Relaxed surfaces of Na2SrSb2GeP6O24 (R3)

Miller indices refer to the conventional cell with roughly a = 8.6 Å, c = 22.6 Å. A slab's termination, or an adsorbate's site, needn't be the most stable one. Unless it was free, the lattice is the bulk crystal's, which may come from another functional.

A (12-35) slab (5 Ge, 10 Na, 120 O, 30 P, 10 Sb and 5 Sr atoms), relaxed in r2SCAN with the first 118 atoms held:
180
Lattice="8.9782 0 0 3.9248 21.8615 0 0 0 31.7174" pbc="T T F"
P 9.124 9.006 12.166
O 5.678 11.046 12.202
P 8.123 3.918 12.308
P 4.896 9.716 12.302
O 7.944 9.949 12.266
O 2.246 11.908 12.315
O 0.709 3.763 12.436
O 3.522 4.116 12.404
O 11.112 20.901 12.4
O 2.748 6.551 12.596
O 8.571 7.626 12.658
Sr 11.777 15.616 12.746
Sb 6.754 6.847 12.83
O 7.384 2.753 12.864
O 5.755 8.54 12.88
O 7.842 5.216 13.139
O 5.135 5.759 13.077
P 3.596 5.478 13.178
O 7.781 12.355 13.232
O 6.667 14.787 13.22
O 9.745 16.947 13.169
O 10.171 9.374 13.286
O 2.534 1.903 13.365
Na 5.093 2.309 13.397
O 4.238 17.463 13.356
O 9.069 19.989 13.367
O 3.896 9.925 13.491
O 6.738 21.314 13.474
P 10.284 20.818 13.727
Sb 2.244 10.88 13.993
Ge 7.378 19.63 13.976
O 0.64 0.407 14.227
P 2.109 0.632 14.18
O 6.078 0.311 14.273
P 9.124 17.065 14.516
O 3.133 5.145 14.615
Na 9.656 6.326 14.617
O 7.944 18.009 14.616
O 5.678 19.105 14.552
P 8.123 11.978 14.659
P 4.896 17.776 14.652
O 11.224 19.968 14.665
O 7.188 7.099 14.75
O 9.687 11.822 14.786
O 3.522 12.176 14.754
O 2.748 14.611 14.946
O 8.571 15.685 15.008
Sr 7.853 1.814 15.096
O 7.384 10.812 15.214
Sb 6.754 14.906 15.18
O 5.755 16.599 15.23
O 5.135 13.818 15.427
O 5.82 3.145 15.519
O 7.842 13.276 15.489
P 3.596 13.538 15.528
O 2.742 0.985 15.57
O 10.171 17.434 15.636
O 7.781 20.414 15.582
O 9.292 3.661 15.706
O 5.144 6.187 15.717
O 2.534 9.962 15.715
Na 5.093 10.369 15.747
O 2.814 7.511 15.824
O 3.896 17.984 15.842
P 6.359 7.016 16.077
Ge 3.454 5.827 16.326
Sb 11.223 18.939 16.343
P 2.109 8.692 16.531
O 6.078 8.371 16.623
O 9.618 8.466 16.577
P 5.199 3.263 16.866
O 1.753 5.303 16.902
P 0.972 3.974 17.002
O 4.02 4.206 16.966
O 7.299 6.165 17.015
O 3.133 13.205 16.965
Na 9.656 14.385 16.967
P 8.123 20.037 17.009
O 7.188 15.158 17.1
O 9.687 19.881 17.136
O 12.501 20.235 17.104
O 7.801 0.808 17.296
O 4.646 1.883 17.358
Sr 7.853 9.873 17.446
Sb 2.829 1.104 17.531
O 1.83 2.797 17.58
O 7.384 18.872 17.564
O 1.21 0.016 17.777
O 7.842 21.335 17.839
O 3.857 6.612 17.933
O 2.742 9.044 17.92
O 5.82 11.204 17.869
P 12.574 21.597 17.878
O 6.246 3.631 17.986
O 9.292 11.72 18.056
O 5.144 14.246 18.067
O 11.512 18.021 18.065
Na 5.093 18.428 18.097
O 8.949 4.182 18.192
O 2.814 15.571 18.174
P 6.359 15.075 18.427
Sb 7.298 5.137 18.693
Ge 3.454 13.887 18.676
O 9.618 16.525 18.927
P 11.087 16.751 18.881
O 6.078 16.43 18.973
P 5.199 11.322 19.216
Na 5.731 0.583 19.317
O 4.02 12.266 19.316
O 10.731 13.362 19.252
O 12.112 21.264 19.315
P 4.198 6.235 19.359
P 9.95 12.033 19.352
O 7.299 14.225 19.365
O 5.762 6.079 19.486
O 8.576 6.433 19.454
O 7.801 8.868 19.646
O 4.646 9.942 19.708
O 2.262 6.104 8.201
O 9.236 4.412 8.512
O 7.123 6.251 8.582
P 1.55 5.152 9.07
O 4.95 7.319 9.221
Na 8.966 10.19 9.172
P 6.401 7.427 9.447
O 7.151 8.699 9.357
Ge 8.138 5.33 9.645
O 11.084 12.272 9.832
O 2.435 4.217 9.878
O 9.681 6.032 10.191
Sr 2.833 7.616 10.287
O 7.674 4.083 10.812
O 9.802 8.925 10.84
O 6.801 6.627 10.878
O 8.928 11.809 10.854
O 4.227 9.363 11.037
O 6.248 15.626 10.963
P 10.368 12.565 11.095
O 6.695 13.226 11.123
Sb 2.236 2.838 11.54
O 10.11 13.999 11.522
Na 8.462 15.55 11.466
Ge 7.338 11.654 11.732
P 5.91 14.443 11.806
O 4.496 14.094 12.115
Sb 2.774 9.135 19.786
O 10.802 10.83 19.937
O 3.506 5.09 19.954
O 3.953 7.596 20.223
Sr 7.879 17.718 20.155
P 8.594 7.779 20.345
O 10.202 8.067 20.268
O 6.291 11.713 20.298
O 11.728 16.99 20.258
O 8.928 12.251 20.514
O 3.762 14.459 20.648
O 5.657 18.722 20.582
Sb 7.372 13.332 21.049
Na 6.113 8.675 21.227
O 7.858 15.382 21.433
O 8.137 7.53 21.729
O 9.696 18.523 21.666
O 3.627 19.286 21.729
P 4.203 13.537 21.946
O 10.252 15.02 21.924
Sb 2.971 16.031 21.948
P 5.051 18.488 21.943
O 3.725 12.164 22.035
O 5.763 13.719 22.037
O 4.686 16.931 22.082
P 8.832 15.043 22.612
O 8.405 13.491 22.743
O 11.771 19.614 22.9
O 3.693 14.554 23.031
P 10.464 18.616 22.961
O 5.868 18.842 23.13
O 11.197 17.225 23.241
O 8.684 15.867 23.819
O 9.72 19.05 24.163
Na 7.693 17.982 24.26
